Relaxed structures: Fm-3m LaTe(100) on P4/nmm PbBrF(001)

4 cells of LaTe(100) on 5 of PbBrF(001), with [01-1] along [120]; the film is strained by +2.1% and +2.1% in the plane and −0.3% along its normal. The learned potential PET-MAD placed the film on the substrate, for up to three pairs of terminations. DFT then relaxed up to 6 Å on each side of the interface, with the rest of the substrate held and the rest of the film rigid, and the same atoms of each slab alone.

The interface (30 Br, 30 F, 16 La, 30 Pb and 16 Te atoms), relaxed in r2SCAN+rVV10:
122
Lattice="4.1742 8.3485 0 -8.3485 4.1742 0 0 0 48" pbc="T T F"
Br -6.257 4.18 7.137
Br -2.083 4.18 7.137
Br -6.257 8.354 7.137
Br -2.083 8.354 7.137
Br 2.091 8.354 7.137
Pb -0.005 2.081 8.413
Pb -4.179 6.255 8.413
Pb -0.005 6.255 8.413
Pb -4.179 10.43 8.413
Pb -0.005 10.43 8.413
F 0.002 0.003 9.877
F -2.082 2.089 9.875
F -4.172 4.177 9.877
F 0.002 4.177 9.877
F -6.256 6.263 9.875
F -2.082 6.263 9.875
F 2.092 6.263 9.875
F -4.172 8.352 9.877
F 0.002 8.352 9.877
F -2.082 10.438 9.875
Pb -6.261 4.176 11.334
Pb -2.087 4.176 11.334
Pb 2.087 4.176 11.334
Pb -2.087 8.35 11.334
Pb 2.087 8.35 11.334
Br -4.174 2.087 12.545
Br 0 2.087 12.545
Br -4.174 6.261 12.545
Br 0 6.261 12.545
Br -4.174 10.436 12.545
Br -6.261 4.174 14.806
Br -2.087 4.174 14.806
Br 2.087 4.174 14.806
Br -2.087 8.348 14.806
Br 2.087 8.348 14.806
Pb -4.174 2.087 15.998
Pb 0 2.087 15.998
Pb -4.174 6.261 15.998
Pb 0 6.261 15.998
Pb -4.174 10.436 15.998
F 0 0 17.45
F -2.087 2.087 17.45
F -4.174 4.174 17.45
F 0 4.174 17.45
F -6.261 6.261 17.45
F -2.087 6.261 17.45
F 2.087 6.261 17.45
F -4.174 8.348 17.45
F 0 8.348 17.45
F -2.087 10.436 17.45
Pb -6.261 4.174 18.903
Pb -2.087 4.174 18.903
Pb 2.087 4.174 18.903
Pb -2.087 8.348 18.903
Pb 2.087 8.348 18.903
Br -4.174 2.087 20.095
Br 0 2.087 20.095
Br -4.174 6.261 20.095
Br 0 6.261 20.095
Br -4.174 10.436 20.095
Br -6.261 4.174 22.355
Br -2.087 4.174 22.355
Br 2.087 4.174 22.355
Br -2.087 8.348 22.355
Br 2.087 8.348 22.355
Pb 0 2.087 23.483
Pb -4.163 6.274 23.505
Pb -0.012 6.273 23.506
Pb -4.163 10.424 23.505
Pb -0.013 10.425 23.506
F -2.144 2.027 24.978
F -4.173 4.176 24.98
F -0.057 4.231 24.977
F -6.205 6.319 24.977
F 2.087 6.262 24.98
F -4.115 12.467 24.981
F -2.158 6.285 25.062
F -0.02 8.282 25.061
F -4.15 8.418 25.062
F -2.021 10.415 25.062
Pb -2.09 4.144 26.352
Pb -6.255 4.205 26.356
Pb 2.058 4.178 26.352
Pb 2.117 8.343 26.356
Pb -2.085 8.351 26.459
Br 0.001 2.086 27.417
Br -0.271 6.063 27.904
Br -4.374 6.534 27.903
Br 0.2 10.17 27.904
Br -3.905 10.637 27.901
Te -2.089 8.358 30.831
Te -0.002 2.097 30.899
Te -4.175 4.184 30.878
Te 2.086 6.272 30.877
La -1.015 5.253 30.981
La -5.193 7.286 30.98
La 1.017 9.432 30.982
La -3.163 11.464 30.982
La -0.005 2.098 34.133
La -4.174 4.185 34.129
Te -1.046 5.232 34.138
La 2.087 6.274 34.127
Te -5.223 7.319 34.138
La -2.091 8.359 34.114
Te 1.039 9.403 34.139
Te -3.13 11.493 34.139
Te -0.005 2.114 37.268
Te -4.179 4.201 37.268
Te 2.082 6.288 37.268
Te -2.092 8.375 37.268
La -1.052 5.243 37.403
La -5.226 7.33 37.403
La 1.036 9.418 37.403
La -3.139 11.505 37.403
La -0.005 2.101 40.33
La -4.18 4.188 40.33
La 2.082 6.275 40.33
La -2.093 8.362 40.33
Te -1.046 5.232 40.712
Te -5.22 7.319 40.712
Te 1.041 9.406 40.712
Te -3.133 11.493 40.712

The strained slab of Fm-3m LaTe(100) alone (16 La and 16 Te atoms), relaxed in r2SCAN+rVV10:
32
Lattice="4.1742 8.3485 0 -8.3485 4.1742 0 0 0 23.04" pbc="T T F"
Te -0.005 2.114 6.523
Te -4.175 4.202 6.523
Te 2.086 6.289 6.522
Te -2.092 8.375 6.521
La -1.045 5.247 6.933
La -5.224 7.332 6.933
La 1.037 9.418 6.933
La -3.132 11.507 6.933
La 0.002 2.13 9.839
La -4.189 4.212 9.839
La 2.073 6.298 9.838
La -2.086 8.391 9.838
Te -1.058 5.257 10.005
Te -5.216 7.349 10.005
Te 1.045 9.436 10.004
Te -3.145 11.518 10.005
Te -0.014 2.154 13.059
Te -4.188 4.241 13.059
Te 2.073 6.328 13.059
Te -2.101 8.415 13.059
La -1.06 5.283 13.194
La -5.234 7.37 13.194
La 1.027 9.458 13.194
La -3.147 11.545 13.194
La -0.014 2.141 16.121
La -4.188 4.228 16.121
La 2.073 6.315 16.121
La -2.101 8.402 16.121
Te -1.054 5.272 16.503
Te -5.229 7.359 16.503
Te 1.033 9.446 16.503
Te -3.142 11.533 16.503
